Relaxed structures from a DFT study of these cases:
- RuO4 adsorbed on a full inhibitor layer of octylphosphonic acid (bound by OctPO3H2 + NH2* → PC8H18O3* + NH3; 4.3 per nm²) on amorphous Si3N4 with 4.3 NH2 and 4.3 NH per nm²
- the reaction [C8H17O3P]H* + RuO4 → [C8H17O3P]ORuO2(OH)* at a full inhibitor layer of octylphosphonic acid (bound by OctPO3H2 + NH2* → PC8H18O3* + NH3; 4.3 per nm²) on amorphous Si3N4 with 4.3 NH2 and 4.3 NH per nm²
- the reaction RuO4 → RuO4* (in which the surface's Si-N bond parts) at a full inhibitor layer of octylphosphonic acid (bound by OctPO3H2 + NH2* → PC8H18O3* + NH3; 4.3 per nm²) on amorphous Si3N4 with 4.3 NH2 and 4.3 NH per nm²
- RuO4 adsorbed on a full inhibitor layer of octylphosphonic acid (bound by OctPO3H2 + NH2* → PC8H18O3* + NH3; 4.3 per nm²), less one molecule per cell, on amorphous Si3N4 with 4.3 NH2 and 4.3 NH per nm²
- the reaction [C8H17O3P]H* + RuO4 → [C8H17O3P]ORuO2(OH)* at a full inhibitor layer of octylphosphonic acid (bound by OctPO3H2 + NH2* → PC8H18O3* + NH3; 4.3 per nm²), less one molecule per cell, on amorphous Si3N4 with 4.3 NH2 and 4.3 NH per nm²
- the reaction RuO4 → RuO4* (in which the surface's Si-N bond parts) at a full inhibitor layer of octylphosphonic acid (bound by OctPO3H2 + NH2* → PC8H18O3* + NH3; 4.3 per nm²), less one molecule per cell, on amorphous Si3N4 with 4.3 NH2 and 4.3 NH per nm²

They can include metastable forms and reference structures, such as a clean host or a free molecule. Learned potentials proposed many of the starting structures, and made any amorphous part.

A slab (C40H108N41O19P5RuSi31), relaxed in r2SCAN+rVV10 with the first 39 atoms held:
245
Lattice="10.7284 0 0 0.5929 10.8538 0 0 0 35" pbc="T T F"
H 2.188 4.547 6
H 5.754 2.33 6.18
H 10.494 4.261 6.169
H 3.997 7.335 6.398
H 6.981 8.052 6.418
H 3.483 2.948 6.589
H 6.258 10.457 6.727
H 5.228 4.859 6.786
Si 1.007 4.577 6.898
H 1.956 8.568 7.009
H 10.335 1.802 7.178
N 3.734 6.919 7.282
Si 5.192 1.868 7.478
N 3.711 2.662 7.536
N 8.811 6.255 7.483
H 2.967 10.382 7.474
N 5.474 0.144 7.553
H 8.732 0.884 7.606
H 11.187 8.916 7.608
N 0.959 6.191 7.706
Si 7.428 7.49 7.714
N 8.138 0.096 7.828
Si 4.791 5.75 7.882
Si 2.231 7.385 7.867
N 10.335 8.554 8.019
N 1.193 3.546 8.275
Si 10.277 6.88 8.401
N 3.258 10.443 8.433
Si 10.619 2.415 8.501
N 6.178 6.616 8.522
Si 6.697 0.455 8.707
N 6.376 2.136 8.839
Si 2.889 3.427 8.774
Si 9.291 9.658 8.783
Si 8.696 4.95 8.914
N 7.897 8.588 8.904
N 9.094 3.269 8.985
N 3.942 4.813 9.137
N 2.371 7.853 9.543
Si 2.26 0.794 9.619
N 0.539 1.147 9.562
Si 3.486 9.254 9.622
N 9.795 5.964 9.794
Si 7.483 3.039 9.865
N 7.275 4.749 9.89
N 3.077 2.261 10
N 4.98 8.645 10.023
Si 6.636 8.919 10.034
Si 6.418 6.203 10.216
N 7.098 10.53 10.332
N 9.632 10.552 10.307
Si 3.94 5.067 10.832
N 3.391 10.534 10.808
Si 10.499 0.317 10.893
Si 1.975 7.029 11.071
N 7.02 7.599 11.104
N 2.292 5.317 11.227
N 5 6.287 11.208
N 7.751 2.529 11.529
Si 10.015 5.756 11.465
Si 8.409 10.348 11.499
Si 3.657 2.455 11.631
Si 4.711 7.928 11.63
N 0.926 9.713 11.599
N 4.655 3.792 11.675
N 0.389 7.062 11.723
N 10.515 4.138 11.858
N 4.747 1.241 12.14
N 3.018 7.966 12.118
Si 4.385 10.702 12.243
N 10.467 1.384 12.28
Si 9.422 2.791 12.324
Si 10.611 8.569 12.319
N 8.961 8.868 12.331
Si 1.45 4.266 12.352
N 8.733 6.067 12.546
Si 7.911 7.534 12.537
Si 6.426 1.739 12.589
N 2.193 2.712 12.568
H 4.777 4.152 12.636
N 5.234 9.259 12.627
Si 2.185 9.375 12.705
N 7.376 0.366 12.872
Si 1.275 1.402 13.226
H 8.443 5.388 13.244
N 2.905 10.825 13.263
H 5.332 9.107 13.632
O 1.523 5.063 13.816
N 0.89 8.687 13.843
H 7.931 10.762 13.773
O 9.124 3.128 13.881
O 7.085 7.618 13.939
O 6.144 2.469 14.037
O 4.083 5.19 14.007
H 1.108 7.797 14.284
H 0.656 9.383 14.624
O 0.84 1.659 14.794
P 2.817 5.151 14.773
O 7.569 4.605 14.947
O 3.844 1.873 14.972
H 2.922 7.462 15.193
P 5.341 1.798 15.271
P 8.749 3.639 15.328
O 5.831 0.382 15.442
H 3.152 3.095 15.418
H 10.103 5.612 15.361
P 6.898 7.905 15.488
O 5.668 8.868 15.541
H 7.237 5.343 15.557
H 8.429 9.76 15.581
H 5.912 9.889 15.552
H 3.024 0.755 15.668
O 2.671 3.95 15.757
C 2.577 6.609 15.788
O 11.255 10.368 15.866
P 0.891 0.641 16.037
H 0.254 4.213 15.979
C 10.018 4.723 15.997
H 1.52 6.747 16.037
H 9.207 8.233 16.018
O 2.368 0.134 16.129
C 8.292 8.825 16.13
O 8.507 2.503 16.23
O 6.685 6.626 16.214
H 5.389 3.868 16.369
C 5.613 2.845 16.692
H 4.45 6.263 16.782
H 6.665 2.796 16.96
C 3.423 6.522 17.059
H 1.106 2.627 17.247
H 3.794 8.638 17.242
C 9.62 5.094 17.437
C 0.632 1.666 17.479
H 8.602 5.504 17.454
H 10.541 7.048 17.548
H 10.288 1.842 17.592
H 3.672 2.419 17.555
C 7.998 9.125 17.61
H 8.224 0.261 17.663
H 3.048 5.702 17.679
H 6.961 9.467 17.706
C 4.717 2.457 17.873
C 3.45 7.811 17.87
H 9.592 4.177 18.034
H 0.863 5.726 18.039
C 10.561 6.095 18.096
H 4.976 1.451 18.227
H 2.437 8.072 18.203
H 8.063 8.191 18.179
H 9.947 9.87 18.162
C 8.898 10.182 18.234
H 2.301 0.75 18.494
H 4.752 4.475 18.596
C 1.284 1.073 18.732
H 5.376 7.377 18.69
H 0.748 0.17 19.044
C 4.849 3.466 19.012
H 7.01 3.355 19.126
C 4.377 7.635 19.064
H 4.84 9.711 19.438
H 1.822 2.996 19.521
C 10.205 6.354 19.556
H 9.143 6.625 19.631
H 4.014 3.342 19.71
H 4.045 6.768 19.651
H 10.908 8.389 19.674
C 8.507 10.404 19.689
H 7.462 10.741 19.732
C 6.147 3.381 19.803
C 1.348 2.072 19.88
H 8.746 1.522 19.959
C 4.489 8.833 19.996
H 10.318 5.419 20.121
H 1.386 7.187 20.107
H 0.337 2.353 20.2
H 6.442 5.475 20.182
C 11.052 7.44 20.209
H 8.532 9.441 20.219
H 9.838 0.211 20.366
C 8.794 0.537 20.441
H 6.168 2.436 20.364
H 3.496 9.097 20.386
H 3.124 1.199 20.721
H 6.427 8.287 20.745
C 6.297 4.555 20.762
C 2.131 1.52 21.064
H 8.357 4.153 21.221
C 5.438 8.54 21.151
H 5.354 4.694 21.312
H 1.633 0.613 21.423
H 5.098 7.633 21.668
C 10.718 7.627 21.68
H 5.994 10.551 21.66
H 2.841 3.388 21.811
C 7.43 4.39 21.761
O 2.92 6.025 21.792
H 9.648 7.849 21.786
C 8.419 0.656 21.912
H 0.594 9.678 21.88
H 7.413 1.086 22.003
H 7.956 6.455 21.983
C 2.298 2.518 22.205
H 10.871 6.675 22.205
C 5.587 9.665 22.163
H 9.502 2.475 22.299
H 1.856 8.537 22.272
H 8.945 10.503 22.343
H 7.222 3.524 22.402
C 0.779 8.722 22.383
H 1.313 2.887 22.519
H 4.597 9.953 22.535
C 7.658 5.621 22.626
H 10.391 1.015 22.673
C 9.4 1.477 22.737
H 7.437 8.879 22.973
H 4.028 1.589 23.097
H 6.707 5.919 23.084
H 9.639 5.037 23.297
C 6.482 9.272 23.331
H 2.098 0.017 23.443
C 3.042 1.956 23.414
Ru 3.144 5.945 23.46
C 8.696 5.399 23.717
O 4.47 4.959 23.792
H 6.012 8.491 23.934
C 11.138 8.831 23.856
H 10.071 9.041 23.969
H 6.698 10.119 23.986
C 2.294 0.841 24.137
H 3.238 2.76 24.133
O 3.43 7.491 24.066
C 8.985 1.594 24.197
O 1.766 5.3 24.183
H 7.998 2.055 24.286
H 8.911 6.319 24.265
H 1.312 1.215 24.45
H 8.351 4.651 24.435
H 0.609 7.894 24.383
H 0.962 9.624 24.361
H 8.933 0.61 24.668
H 9.687 2.204 24.77
H 4.614 10.754 25.046
C 3.052 0.306 25.344
H 3.092 10.362 25.843
H 3.233 1.097 26.075

A slab (C40H108N41O19P5RuSi31), relaxed in r2SCAN+rVV10 with the first 39 atoms held:
245
Lattice="10.7284 0 0 0.5929 10.8538 0 0 0 35" pbc="T T F"
H 2.188 4.547 6
H 5.754 2.33 6.18
H 10.494 4.261 6.169
H 3.997 7.335 6.398
H 6.981 8.052 6.418
H 3.483 2.948 6.589
H 6.258 10.457 6.727
H 5.228 4.859 6.786
Si 1.007 4.577 6.898
H 1.956 8.568 7.009
H 10.335 1.802 7.178
N 3.734 6.919 7.282
Si 5.192 1.868 7.478
N 3.711 2.662 7.536
N 8.811 6.255 7.483
H 2.967 10.382 7.474
N 5.474 0.144 7.553
H 8.732 0.884 7.606
H 11.187 8.916 7.608
N 0.959 6.191 7.706
Si 7.428 7.49 7.714
N 8.138 0.096 7.828
Si 4.791 5.75 7.882
Si 2.231 7.385 7.867
N 10.335 8.554 8.019
N 1.193 3.546 8.275
Si 10.277 6.88 8.401
N 3.258 10.443 8.433
Si 10.619 2.415 8.501
N 6.178 6.616 8.522
Si 6.697 0.455 8.707
N 6.376 2.136 8.839
Si 2.889 3.427 8.774
Si 9.291 9.658 8.783
Si 8.696 4.95 8.914
N 7.897 8.588 8.904
N 9.094 3.269 8.985
N 3.942 4.813 9.137
N 2.371 7.853 9.543
Si 2.258 0.793 9.62
N 0.537 1.146 9.562
Si 3.485 9.255 9.624
N 9.796 5.965 9.795
Si 7.483 3.039 9.86
N 7.274 4.749 9.888
N 3.077 2.259 9.998
N 4.979 8.648 10.028
Si 6.635 8.92 10.032
Si 6.416 6.202 10.214
N 7.098 10.531 10.333
N 9.63 10.547 10.311
Si 3.942 5.066 10.832
N 3.386 10.534 10.815
Si 10.498 0.314 10.893
Si 1.978 7.03 11.073
N 7.016 7.599 11.1
N 2.296 5.318 11.232
N 5.001 6.285 11.21
N 7.755 2.527 11.517
Si 10.019 5.756 11.466
Si 8.406 10.346 11.504
Si 3.659 2.453 11.627
Si 4.718 7.926 11.635
N 0.926 9.711 11.598
N 4.66 3.788 11.667
N 0.393 7.061 11.729
N 10.522 4.138 11.857
N 4.749 1.241 12.142
N 3.023 7.966 12.118
N 10.47 1.382 12.28
Si 9.425 2.789 12.31
Si 10.609 8.569 12.321
N 8.955 8.863 12.338
Si 4.386 10.705 12.252
Si 1.456 4.262 12.354
N 8.735 6.065 12.547
Si 7.901 7.526 12.535
Si 6.429 1.748 12.581
N 2.198 2.708 12.566
H 4.785 4.145 12.63
N 5.235 9.263 12.635
Si 2.189 9.377 12.699
N 7.372 0.371 12.872
Si 1.279 1.401 13.23
H 8.44 5.382 13.24
N 2.907 10.822 13.276
H 5.388 9.123 13.632
O 1.539 5.046 13.825
N 0.895 8.693 13.842
H 7.953 10.797 13.787
O 9.108 3.132 13.858
O 7.02 7.584 13.908
O 6.151 2.51 14.013
O 4.103 5.148 14.007
H 1.113 7.805 14.285
H 0.676 9.391 14.624
O 0.85 1.669 14.795
P 2.838 5.133 14.775
O 7.574 4.622 14.948
O 3.882 1.865 14.982
H 2.932 7.442 15.092
P 5.384 1.85 15.276
P 8.726 3.619 15.309
H 9.361 7.867 15.313
H 8.812 9.544 15.313
H 3.169 3.097 15.448
H 10.133 5.549 15.392
O 5.948 0.465 15.469
P 7.046 7.902 15.474
H 7.278 5.369 15.574
H 6.174 10.01 15.619
H 3.054 0.827 15.727
C 2.609 6.621 15.742
O 5.937 8.965 15.669
O 2.688 3.949 15.782
C 8.677 8.574 15.801
H 0.248 4.104 15.933
O 0.584 10.37 15.881
C 10.029 4.641 15.996
H 1.552 6.759 15.993
P 0.903 0.678 16.063
O 2.391 0.239 16.23
O 8.445 2.464 16.176
O 6.8 6.654 16.244
H 5.308 3.936 16.36
C 5.604 2.931 16.682
H 4.493 6.372 16.765
H 6.658 2.945 16.938
C 3.462 6.644 17.011
H 3.806 8.767 16.972
H 1.021 2.689 17.213
C 9.022 8.682 17.288
C 0.519 1.742 17.44
H 10.17 1.925 17.419
H 10.111 8.753 17.362
H 8.714 10.802 17.439
C 9.683 4.972 17.457
H 8.754 5.553 17.501
H 3.73 2.284 17.58
H 11.003 6.666 17.634
H 3.084 5.887 17.705
C 3.452 8.012 17.678
H 8.716 7.765 17.801
C 4.765 2.471 17.88
H 2.421 8.294 17.932
H 9.486 4.039 17.994
H 7.333 9.856 17.973
C 8.43 9.895 17.986
H 0.996 5.135 18.088
H 5.161 1.516 18.25
C 10.801 5.725 18.16
H 4.343 4.44 18.637
H 5.353 7.788 18.647
H 2.068 1.022 18.767
C 1.001 1.26 18.809
H 6.835 4.078 18.793
C 4.321 8.036 18.927
C 4.77 3.502 19.01
H 4.637 10.167 18.987
H 0.486 0.336 19.098
H 10.02 9.883 19.43
C 8.925 9.975 19.424
H 8.279 1.263 19.529
H 1.178 3.29 19.478
C 6.152 3.771 19.592
C 10.517 6.043 19.622
H 3.992 7.247 19.617
H 9.652 6.715 19.696
H 1.335 7.536 19.702
C 4.289 9.371 19.658
H 4.1 3.147 19.802
C 0.755 2.347 19.851
H 10.403 2.518 19.948
H 3.247 9.619 19.901
H 6.551 2.833 19.994
H 8.551 9.115 19.997
C 7.935 0.408 20.126
H 6.84 0.482 20.154
H 10.238 5.125 20.154
H 5.916 5.809 20.261
H 1.83 5.962 20.285
C 0.996 6.679 20.298
C 6.175 4.832 20.687
H 6.177 9.249 20.698
C 5.113 9.371 20.94
H 2.436 1.952 21.132
H 7.202 4.932 21.062
H 4.62 0.653 21.206
C 1.348 2.061 21.221
C 8.484 0.512 21.54
H 9.581 0.473 21.512
H 4.842 8.492 21.54
H 0.979 1.097 21.597
H 4.205 4.692 21.583
H 8.408 2.65 21.739
C 0.753 7.14 21.728
H 10.723 7.936 21.724
H 2.456 8.444 21.772
C 4.913 10.622 21.785
H 1.434 4.11 21.868
C 5.253 4.535 21.868
H 3.843 10.743 21.987
H 5.336 3.475 22.144
H 8.769 10.478 22.111
H 6.945 1.833 22.24
C 1.027 3.156 22.23
O 7.913 7.746 22.226
C 8.038 1.768 22.277
H 10.667 3.294 22.278
H 11.065 6.313 22.318
H 2.767 6.845 22.41
C 2.024 7.652 22.395
H 5.506 6.45 22.807
H 6.747 10.481 22.934
C 5.576 5.39 23.085
C 5.671 10.581 23.104
H 6.625 5.212 23.359
H 2.654 2.841 23.606
C 1.557 2.882 23.63
H 4.921 0.634 23.693
C 8.501 1.806 23.726
H 5.349 9.73 23.71
H 9.588 1.712 23.795
C 1.8 8.178 23.805
H 1.127 9.039 23.799
Ru 8.304 7.716 23.865
H 1.224 1.889 23.959
H 3.635 5.285 24.04
H 8.215 2.74 24.216
O 9.194 6.33 24.215
O 9.21 9.088 24.233
H 8.067 0.981 24.295
H 1.422 4.918 24.306
C 4.685 5.107 24.283
H 2.737 8.49 24.272
H 1.347 7.413 24.444
C 1.105 3.924 24.645
H 4.778 4.063 24.595
H 10.738 3.955 24.661
O 6.896 7.728 24.788
H 4.942 5.738 25.136
C 1.635 3.661 26.046
H 2.728 3.65 26.057
H 1.293 2.691 26.415
H 1.304 4.422 26.755

A slab (C40H108N41O15P5Si31), relaxed in r2SCAN+rVV10 with the first 39 atoms held:
240
Lattice="10.7284 0 0 0.5929 10.8538 0 0 0 32.5" pbc="T T F"
H 2.188 4.547 6
H 5.754 2.33 6.18
H 10.494 4.261 6.169
H 3.997 7.335 6.398
H 6.981 8.052 6.418
H 3.483 2.948 6.589
H 6.258 10.457 6.727
H 5.228 4.859 6.786
Si 1.007 4.577 6.898
H 1.956 8.568 7.009
H 10.335 1.802 7.179
N 3.734 6.919 7.282
Si 5.192 1.868 7.478
N 3.711 2.662 7.536
N 8.811 6.255 7.483
H 2.967 10.382 7.474
N 5.474 0.144 7.553
H 8.732 0.884 7.606
H 11.187 8.916 7.608
N 0.959 6.191 7.706
Si 7.428 7.49 7.714
N 8.138 0.096 7.828
Si 4.791 5.75 7.882
Si 2.231 7.385 7.867
N 10.335 8.554 8.019
N 1.193 3.546 8.275
Si 10.277 6.88 8.401
N 3.258 10.443 8.433
Si 10.619 2.415 8.501
N 6.178 6.616 8.522
Si 6.697 0.455 8.707
N 6.376 2.136 8.839
Si 2.889 3.427 8.774
Si 9.291 9.658 8.783
Si 8.696 4.95 8.914
N 7.897 8.588 8.904
N 9.094 3.269 8.985
N 3.942 4.813 9.137
N 2.371 7.853 9.543
Si 2.26 0.794 9.618
N 0.539 1.146 9.561
Si 3.486 9.255 9.622
N 9.796 5.964 9.794
Si 7.482 3.039 9.866
N 7.275 4.749 9.89
N 3.077 2.26 9.999
N 4.98 8.645 10.022
Si 6.636 8.92 10.033
Si 6.418 6.203 10.216
N 7.099 10.531 10.332
N 9.632 10.55 10.307
Si 3.941 5.066 10.833
N 3.389 10.535 10.809
Si 10.499 0.316 10.892
Si 1.977 7.029 11.072
N 7.018 7.6 11.104
N 2.294 5.317 11.228
N 5 6.286 11.209
N 7.75 2.529 11.528
Si 10.017 5.756 11.465
Si 8.41 10.348 11.5
Si 3.657 2.454 11.629
Si 4.714 7.928 11.63
N 0.927 9.714 11.602
N 4.657 3.789 11.673
N 0.391 7.061 11.724
N 10.516 4.139 11.858
N 4.746 1.24 12.14
N 3.02 7.965 12.118
Si 4.385 10.701 12.244
N 10.466 1.385 12.277
Si 9.422 2.792 12.322
Si 10.613 8.569 12.321
N 8.963 8.868 12.33
Si 1.452 4.265 12.352
N 8.733 6.068 12.543
Si 7.913 7.536 12.535
Si 6.424 1.738 12.59
N 2.194 2.71 12.566
H 4.778 4.149 12.635
N 5.235 9.26 12.627
Si 2.187 9.373 12.707
N 7.375 0.365 12.873
Si 1.275 1.399 13.223
H 8.433 5.386 13.234
N 2.907 10.822 13.267
H 5.337 9.11 13.631
O 1.529 5.059 13.818
N 0.892 8.686 13.846
H 7.94 10.766 13.776
O 9.119 3.136 13.877
O 7.086 7.623 13.935
O 6.139 2.466 14.039
O 4.09 5.163 14.013
H 1.11 7.797 14.288
H 0.655 9.383 14.626
O 0.833 1.653 14.785
P 2.822 5.134 14.777
O 7.549 4.617 14.921
O 3.844 1.856 14.984
H 2.939 7.441 15.191
P 5.342 1.8 15.281
P 8.728 3.657 15.316
H 3.146 3.078 15.425
H 10.074 5.635 15.35
O 5.851 0.391 15.464
H 7.208 5.352 15.532
P 6.895 7.906 15.485
O 5.683 8.889 15.536
H 8.466 9.733 15.618
H 5.939 9.914 15.553
H 3.01 0.763 15.706
O 2.662 3.933 15.759
C 2.593 6.592 15.79
O 11.244 10.37 15.868
P 0.868 0.652 16.042
H 10.957 4.238 15.963
C 9.991 4.746 15.986
H 1.537 6.735 16.037
H 9.205 8.179 16.03
C 8.304 8.79 16.147
O 2.345 0.157 16.174
O 8.481 2.523 16.22
O 6.657 6.624 16.198
H 5.377 3.884 16.351
C 5.606 2.867 16.688
H 4.464 6.259 16.803
H 6.66 2.826 16.95
H 1.029 2.68 17.148
C 3.435 6.52 17.067
H 3.817 8.633 17.19
C 0.563 1.73 17.431
C 9.604 5.117 17.429
H 8.605 5.57 17.448
H 10.215 1.901 17.5
H 3.671 2.511 17.593
H 10.628 7.017 17.552
C 8.002 9.059 17.63
H 3.055 5.714 17.702
H 7 9.494 17.714
H 8.401 0.106 17.811
C 3.442 7.834 17.836
C 4.724 2.496 17.884
H 9.535 4.195 18.015
H 0.877 5.632 18.015
C 10.599 6.06 18.093
H 2.417 8.115 18.108
H 4.947 1.473 18.215
H 7.962 8.1 18.159
H 9.998 9.593 18.26
C 8.98 9.993 18.327
H 2.211 0.929 18.577
H 4.9 4.497 18.638
C 1.182 1.259 18.748
H 5.319 7.437 18.797
C 4.94 3.477 19.036
H 0.639 0.393 19.139
H 7.091 3.222 19.101
C 4.303 7.733 19.087
H 1.656 3.273 19.305
H 4.818 9.815 19.304
C 10.293 6.333 19.561
H 4.11 3.394 19.747
H 9.28 6.746 19.657
H 3.926 6.922 19.725
H 0.567 8.236 19.66
C 1.187 2.392 19.767
C 6.247 3.292 19.798
C 8.569 10.168 19.784
H 7.557 10.595 19.82
C 4.359 9.016 19.903
H 0.156 2.689 20.004
H 10.289 5.383 20.111
H 1.581 6.868 20.07
H 3.337 9.354 20.122
H 9.001 1.172 20.166
H 6.666 5.358 20.215
C 0.572 7.281 20.201
H 6.218 2.336 20.339
H 8.491 9.178 20.255
C 8.911 0.175 20.619
H 10.51 10.59 20.603
H 2.945 1.712 20.799
C 6.495 4.431 20.779
C 1.931 2.053 21.049
H 6.149 8.519 20.993
H 8.559 3.934 21.146
C 5.123 8.843 21.209
H 5.585 4.605 21.37
H 5.106 0.034 21.534
H 1.438 1.206 21.539
H 2.449 4.092 21.453
C 7.659 4.186 21.726
C 11.059 7.538 21.681
H 4.668 8.025 21.783
H 10.065 7.982 21.822
H 1.386 9.411 21.79
C 2.016 3.243 21.998
H 8.268 6.225 22.011
C 8.45 0.306 22.063
H 7.468 0.797 22.089
H 2.373 8.01 22.143
C 5.161 10.097 22.072
H 11.044 6.582 22.217
H 4.14 10.469 22.212
H 7.442 3.304 22.343
H 0.999 3.55 22.277
C 1.381 8.445 22.31
H 9.615 2.054 22.535
H 8.884 10.156 22.479
C 7.96 5.375 22.63
H 10.382 0.539 22.969
C 9.419 1.062 22.96
H 3.848 2.678 22.984
H 7.037 5.687 23.133
H 9.95 4.723 23.191
C 2.831 2.988 23.262
H 6.8 9.407 23.311
C 5.809 9.854 23.428
H 2.172 0.975 23.678
C 9.031 5.073 23.668
H 2.938 3.929 23.815
C 1.158 8.663 23.8
H 10.902 9.098 23.989
H 5.208 9.166 24.028
H 5.928 10.778 23.996
C 2.223 1.942 24.191
H 1.905 9.336 24.227
H 9.282 5.955 24.261
H 1.212 7.717 24.344
C 8.898 1.202 24.383
H 7.946 1.741 24.397
H 1.187 2.224 24.412
H 8.702 4.288 24.353
H 8.724 0.221 24.833
H 9.597 1.744 25.023
H 4.04 1.504 25.289
C 3.003 1.785 25.489
H 2.569 1.016 26.13
H 3.02 2.721 26.052

A slab (C40H108N41O15P5Si31), relaxed in r2SCAN+rVV10 with the first 39 atoms held:
240
Lattice="10.7284 0 0 0.5929 10.8538 0 0 0 32.5" pbc="T T F"
H 2.188 4.547 6
H 5.754 2.33 6.18
H 10.494 4.261 6.169
H 3.997 7.335 6.398
H 6.981 8.052 6.418
H 3.483 2.948 6.589
H 6.258 10.457 6.727
H 5.228 4.859 6.786
Si 1.007 4.577 6.898
H 1.956 8.568 7.009
H 10.335 1.802 7.179
N 3.734 6.919 7.282
Si 5.192 1.868 7.478
N 3.711 2.662 7.536
N 8.811 6.255 7.483
H 2.967 10.382 7.474
N 5.474 0.144 7.553
H 8.732 0.884 7.606
H 11.187 8.916 7.608
N 0.959 6.191 7.706
Si 7.428 7.49 7.714
N 8.138 0.096 7.828
Si 4.791 5.75 7.882
Si 2.231 7.385 7.867
N 10.335 8.554 8.019
N 1.193 3.546 8.275
Si 10.277 6.88 8.401
N 3.258 10.443 8.433
Si 10.619 2.415 8.501
N 6.178 6.616 8.522
Si 6.697 0.455 8.707
N 6.376 2.136 8.839
Si 2.889 3.427 8.774
Si 9.291 9.658 8.783
Si 8.696 4.95 8.914
N 7.897 8.588 8.904
N 9.094 3.269 8.985
N 3.942 4.813 9.137
N 2.371 7.853 9.543
Si 2.258 0.793 9.62
N 0.538 1.144 9.56
Si 3.486 9.255 9.624
N 9.795 5.965 9.794
Si 7.483 3.039 9.862
N 7.274 4.748 9.889
N 3.076 2.259 9.998
N 4.979 8.646 10.029
Si 6.637 8.919 10.034
Si 6.417 6.202 10.214
N 7.098 10.53 10.334
N 9.63 10.547 10.31
Si 3.942 5.065 10.832
N 3.389 10.535 10.813
Si 10.498 0.313 10.892
Si 1.977 7.028 11.072
N 7.021 7.596 11.098
N 2.295 5.315 11.227
N 5 6.286 11.21
N 7.754 2.527 11.521
Si 10.017 5.755 11.465
Si 8.406 10.347 11.506
Si 3.66 2.452 11.626
Si 4.715 7.926 11.636
N 0.927 9.71 11.597
N 4.66 3.787 11.665
N 0.391 7.061 11.725
N 10.519 4.135 11.852
N 4.748 1.242 12.146
N 3.022 7.964 12.118
N 10.469 1.38 12.279
Si 9.425 2.787 12.312
Si 1.453 4.259 12.348
Si 10.609 8.568 12.32
N 8.956 8.864 12.337
Si 4.385 10.704 12.25
Si 7.903 7.527 12.535
Si 6.426 1.748 12.587
N 2.197 2.705 12.565
H 4.785 4.143 12.629
N 8.738 6.067 12.55
N 5.234 9.262 12.634
Si 2.187 9.374 12.702
N 7.366 0.368 12.875
Si 1.278 1.397 13.227
H 8.444 5.386 13.245
N 2.906 10.82 13.273
H 5.387 9.125 13.632
O 1.533 5.047 13.817
N 0.895 8.688 13.841
H 7.963 10.8 13.794
O 9.118 3.127 13.864
O 7.023 7.592 13.909
O 6.149 2.507 14.021
O 4.098 5.135 14.004
H 1.114 7.799 14.282
H 0.674 9.385 14.626
O 0.848 1.658 14.792
P 2.83 5.122 14.769
O 7.598 4.633 14.947
O 3.887 1.855 15.004
H 2.921 7.43 15.093
P 5.389 1.864 15.298
P 8.745 3.624 15.314
H 9.364 7.898 15.305
H 8.808 9.572 15.32
H 3.165 3.081 15.443
H 10.148 5.557 15.409
O 5.964 0.488 15.521
P 7.052 7.918 15.473
H 7.3 5.377 15.573
H 6.184 10.025 15.636
H 3.054 0.812 15.738
C 2.612 6.604 15.743
O 5.942 8.982 15.663
O 2.672 3.932 15.766
C 8.677 8.598 15.8
H 0.27 4.11 15.933
O 0.576 10.36 15.876
C 10.05 4.643 16.005
H 1.56 6.737 16.016
P 0.9 0.665 16.058
O 2.385 0.216 16.22
O 8.454 2.476 16.187
O 6.812 6.668 16.243
H 5.326 3.988 16.282
C 5.614 3.001 16.658
H 4.522 6.368 16.712
H 6.672 3.022 16.895
C 3.494 6.617 16.992
H 3.788 8.745 16.96
H 1.008 2.683 17.175
C 9.032 8.692 17.285
H 10.121 8.745 17.348
C 0.527 1.734 17.432
H 10.176 1.904 17.437
C 9.711 4.965 17.471
H 8.757 5.503 17.526
H 8.746 10.815 17.454
H 10.945 6.721 17.6
H 3.734 2.595 17.668
H 3.152 5.84 17.682
C 3.48 7.977 17.674
H 8.717 7.775 17.793
C 4.8 2.644 17.906
H 9.565 4.027 18.016
H 2.454 8.231 17.973
H 7.38 9.882 18.045
C 8.476 9.909 18.009
H 1.024 5.243 18.083
C 10.8 5.783 18.149
H 5.092 1.65 18.27
H 4.883 4.685 18.578
H 5.42 7.784 18.57
H 2.115 0.99 18.692
C 1.065 1.283 18.789
H 7.168 3.45 18.83
C 4.396 8.021 18.887
H 4.703 10.152 18.909
C 5.033 3.687 19.005
H 0.526 0.401 19.151
H 1.362 3.334 19.324
H 10.14 9.852 19.357
C 9.05 9.973 19.42
H 8.448 1.261 19.533
C 6.428 3.611 19.622
C 10.505 6.123 19.604
H 4.107 7.234 19.598
H 0.902 7.946 19.57
C 4.373 9.366 19.6
H 9.52 6.603 19.677
C 0.953 2.428 19.791
H 4.275 3.567 19.788
H 6.827 5.722 19.751
H 3.336 9.612 19.865
H 10.623 2.643 19.991
H 8.692 9.115 20.006
H 1.819 6.561 20.123
C 8.151 0.409 20.16
H 10.439 5.201 20.195
C 0.835 7.045 20.194
H 7.067 0.505 20.301
H 6.485 2.729 20.27
C 6.835 4.847 20.415
H 6.28 9.225 20.593
H 7.875 4.727 20.744
H 2.738 1.94 20.867
C 5.227 9.384 20.86
H 4.795 0.667 21.06
C 1.695 2.19 21.094
H 4.964 5.448 21.327
H 9.938 0.386 21.351
C 8.856 0.498 21.505
H 2.081 4.266 21.481
H 4.944 8.532 21.492
H 1.621 9.341 21.495
H 1.282 1.316 21.615
H 8.917 2.641 21.636
C 5.971 5.14 21.637
C 0.585 7.467 21.634
H 10.321 7.93 21.714
C 5.094 10.661 21.677
H 6.803 7.101 21.911
H 4.037 10.814 21.923
C 1.664 3.401 22.015
H 2.633 8.007 21.999
C 1.638 8.45 22.134
H 9.152 10.501 22.133
H 0.623 3.662 22.248
H 5.839 4.22 22.226
C 8.594 1.797 22.257
H 0.564 6.583 22.284
H 7.514 1.923 22.399
C 6.58 6.221 22.524
H 6.973 10.459 22.743
H 7.544 5.866 22.902
C 5.916 10.633 22.958
H 3.475 2.932 23.076
C 2.434 3.193 23.311
H 4.739 7.036 23.33
H 5.243 0.717 23.512
H 10.375 1.688 23.489
C 9.299 1.846 23.606
C 1.448 8.859 23.587
H 5.578 9.827 23.615
H 2.861 5.26 23.695
C 5.683 6.617 23.687
H 11.203 9.334 23.735
H 2.02 2.329 23.847
H 2.216 9.567 23.908
H 9.155 2.806 24.106
C 2.41 4.412 24.224
H 1.496 7.99 24.248
H 8.925 1.062 24.27
H 5.44 5.751 24.307
H 6.155 7.364 24.327
H 1.367 4.692 24.418
H 4.174 3.89 25.373
C 3.133 4.177 25.542
H 2.659 3.371 26.107
H 3.131 5.07 26.17
